Relaxed structures: LaAuZnAs2

One point defect at a time was put into LaAuZnAs2: Zn vacancy; As-on-Zn antisite. The perfect cell has 45 atoms. Its lattice was held, and the atoms relaxed.

A neutral Zn vacancy in LaAuZnAs2 (P3m1), 45-atom cell, relaxed in r2SCAN:
{"group": "R3m", "cell": {"a": 13.033, "c": 20.943}, "sites": [["As", "3a", 0, 0, 0.1964], ["As", "3a", 0, 0, 0.5333], ["As", "3a", 0, 0, 0.8607], ["As", "9b", 0.104, 0.552, 0.6894], ["As", "9b", 0.1096, 0.5548, 0.3551], ["As", "9b", 0.1109, 0.2217, 0.3559], ["As", "18c", 0.0003, 0.3356, 0.5303], ["Au", "9b", 0.1078, 0.2155, 0.8887], ["Au", "9b", 0.1091, 0.5546, 0.2154], ["Au", "9b", 0.1105, 0.5553, 0.881], ["La", "9b", 0.219, 0.1095, 0.7771], ["La", "9b", 0.2204, 0.1102, 0.1063], ["La", "9b", 0.2208, 0.1104, 0.443], ["Zn", "3a", 0, 0, 0.3173], ["Zn", "3a", 0, 0, 0.6534], ["Zn", "18c", 0.0061, 0.3358, 0.9853]]}

A neutral Zn vacancy in LaAuZnAs2 (P3m1), 45-atom cell, relaxed in PBEsol:
{"group": "R3m", "cell": {"a": 12.908, "c": 20.542}, "sites": [["As", "3a", 0, 0, 0.1938], ["As", "3a", 0, 0, 0.5295], ["As", "3a", 0, 0, 0.8603], ["As", "9b", 0.1076, 0.5538, 0.6882], ["As", "9b", 0.1097, 0.5549, 0.3539], ["As", "9b", 0.1111, 0.2221, 0.3552], ["As", "18c", 0.0001, 0.3352, 0.5274], ["Au", "9b", 0.1087, 0.2173, 0.8895], ["Au", "9b", 0.1093, 0.5547, 0.2187], ["Au", "9b", 0.1108, 0.5554, 0.886], ["La", "9b", 0.2193, 0.1096, 0.7769], ["La", "9b", 0.2204, 0.1102, 0.1072], ["La", "9b", 0.2217, 0.1108, 0.4431], ["Zn", "3a", 0, 0, 0.3177], ["Zn", "3a", 0, 0, 0.6531], ["Zn", "18c", 0.0052, 0.3346, 0.9857]]}

A neutral As-on-Zn antisite in LaAuZnAs2 (P3m1), 45-atom cell, relaxed in r2SCAN:
{"group": "R3m", "cell": {"a": 13.033, "c": 20.943}, "sites": [["As", "3a", 0, 0, 0.009], ["As", "3a", 0, 0, 0.2049], ["As", "3a", 0, 0, 0.5327], ["As", "3a", 0, 0, 0.8556], ["As", "9b", 0.0959, 0.5479, 0.6873], ["As", "9b", 0.1082, 0.5541, 0.3553], ["As", "9b", 0.1102, 0.5551, 0.0235], ["As", "18c", 0.0001, 0.3345, 0.5288], ["Au", "9b", 0.1092, 0.2183, 0.8806], ["Au", "9b", 0.1097, 0.5548, 0.2175], ["Au", "9b", 0.1098, 0.5549, 0.8807], ["La", "9b", 0.2152, 0.1076, 0.1097], ["La", "9b", 0.2193, 0.1096, 0.4447], ["La", "9b", 0.2208, 0.1104, 0.7763], ["Zn", "3a", 0, 0, 0.3215], ["Zn", "3a", 0, 0, 0.6536], ["Zn", "18c", 0.0012, 0.338, 0.9829]]}

A neutral As-on-Zn antisite in LaAuZnAs2 (P3m1), 45-atom cell, relaxed in PBEsol:
{"group": "R3m", "cell": {"a": 12.908, "c": 20.542}, "sites": [["As", "3a", 0, 0, 0.0044], ["As", "3a", 0, 0, 0.2001], ["As", "3a", 0, 0, 0.5299], ["As", "3a", 0, 0, 0.8587], ["As", "9b", 0.0968, 0.5484, 0.6862], ["As", "9b", 0.109, 0.5545, 0.3553], ["As", "9b", 0.1103, 0.5551, 0.0226], ["As", "18c", 0.0008, 0.3336, 0.8587], ["Au", "9b", 0.1093, 0.5546, 0.886], ["Au", "9b", 0.1093, 0.5547, 0.2212], ["Au", "9b", 0.1108, 0.2216, 0.884], ["La", "9b", 0.2157, 0.1078, 0.1094], ["La", "9b", 0.2193, 0.1097, 0.4446], ["La", "9b", 0.2203, 0.1102, 0.7772], ["Zn", "3a", 0, 0, 0.3206], ["Zn", "3a", 0, 0, 0.6541], ["Zn", "18c", 0.0046, 0.3335, 0.3159]]}
